Relaxed structures: Cr2AgSe4

In Cr2AgSe4, one Ag atom in 4 was replaced by Pd or Cd. All runs used one cell of 28 atoms, in which the atoms and the lattice relaxed.

Cr2AgSe4 (I41/amd), spin-polarized, relaxed in PBEsol (VASP):
{"group": "I4_1/amd", "origin": 2, "cell": {"a": 7.434, "c": 10.497}, "sites": [["Ag", "4a", 0, 0.25, 0.875], ["Cr", "8d", 0, 0, 0.5], ["Se", "16h", 0, 0.0272, 0.2632]]}

Cr2AgSe4 (I41/amd), spin-polarized, relaxed in r2SCAN (VASP):
{"group": "I4_1/amd", "origin": 2, "cell": {"a": 7.541, "c": 10.675}, "sites": [["Ag", "4a", 0, 0.25, 0.875], ["Cr", "8d", 0, 0, 0.5], ["Se", "16h", 0, 0.0266, 0.2635]]}

Pd substituting for Ag in Cr2AgSe4 (I41/amd), 1 in 4, spin-polarized, relaxed in PBEsol (VASP):
{"group": "P-4m2", "cell": {"a": 7.395, "c": 10.481}, "sites": [["Ag", "1c", 0.5, 0.5, 0.5], ["Ag", "2g", 0, 0.5, 0.75], ["Cr", "4j", 0, 0.2486, 0.3729], ["Cr", "4k", 0.2481, 0.5, 0.1228], ["Pd", "1a", 0, 0, 0], ["Se", "4j", 0, 0.2243, 0.6101], ["Se", "4j", 0, 0.2703, 0.1337], ["Se", "4k", 0.223, 0.5, 0.359], ["Se", "4k", 0.2777, 0.5, 0.8876]]}

Pd substituting for Ag in Cr2AgSe4 (I41/amd), 1 in 4, spin-polarized, relaxed in r2SCAN (VASP):
{"group": "P-4m2", "cell": {"a": 7.504, "c": 10.666}, "sites": [["Ag", "1c", 0.5, 0.5, 0.5], ["Ag", "2g", 0, 0.5, 0.7495], ["Cr", "4j", 0, 0.2482, 0.3737], ["Cr", "4k", 0.2502, 0.5, 0.1222], ["Pd", "1a", 0, 0, 0], ["Se", "4j", 0, 0.2248, 0.6098], ["Se", "4j", 0, 0.2701, 0.1342], ["Se", "4k", 0.2234, 0.5, 0.3582], ["Se", "4k", 0.2768, 0.5, 0.8877]]}

Cd substituting for Ag in Cr2AgSe4 (I41/amd), 1 in 4, spin-polarized, relaxed in PBEsol (VASP):
{"group": "P-4m2", "cell": {"a": 7.466, "c": 10.541}, "sites": [["Ag", "1c", 0.5, 0.5, 0.5], ["Ag", "2g", 0, 0.5, 0.7497], ["Cd", "1a", 0, 0, 0], ["Cr", "4j", 0, 0.2504, 0.3781], ["Cr", "4k", 0.2544, 0.5, 0.1261], ["Se", "4j", 0, 0.2225, 0.6122], ["Se", "4j", 0, 0.2813, 0.1415], ["Se", "4k", 0.2225, 0.5, 0.363], ["Se", "4k", 0.2767, 0.5, 0.8886]]}

Cd substituting for Ag in Cr2AgSe4 (I41/amd), 1 in 4, spin-polarized, relaxed in r2SCAN (VASP):
{"group": "P-4m2", "cell": {"a": 7.571, "c": 10.702}, "sites": [["Ag", "1c", 0.5, 0.5, 0.5], ["Ag", "2g", 0, 0.5, 0.7494], ["Cd", "1a", 0, 0, 0], ["Cr", "4j", 0, 0.2504, 0.3774], ["Cr", "4k", 0.2532, 0.5, 0.1259], ["Se", "4j", 0, 0.223, 0.6117], ["Se", "4j", 0, 0.2795, 0.1408], ["Se", "4k", 0.223, 0.5, 0.3629], ["Se", "4k", 0.2768, 0.5, 0.8885]]}
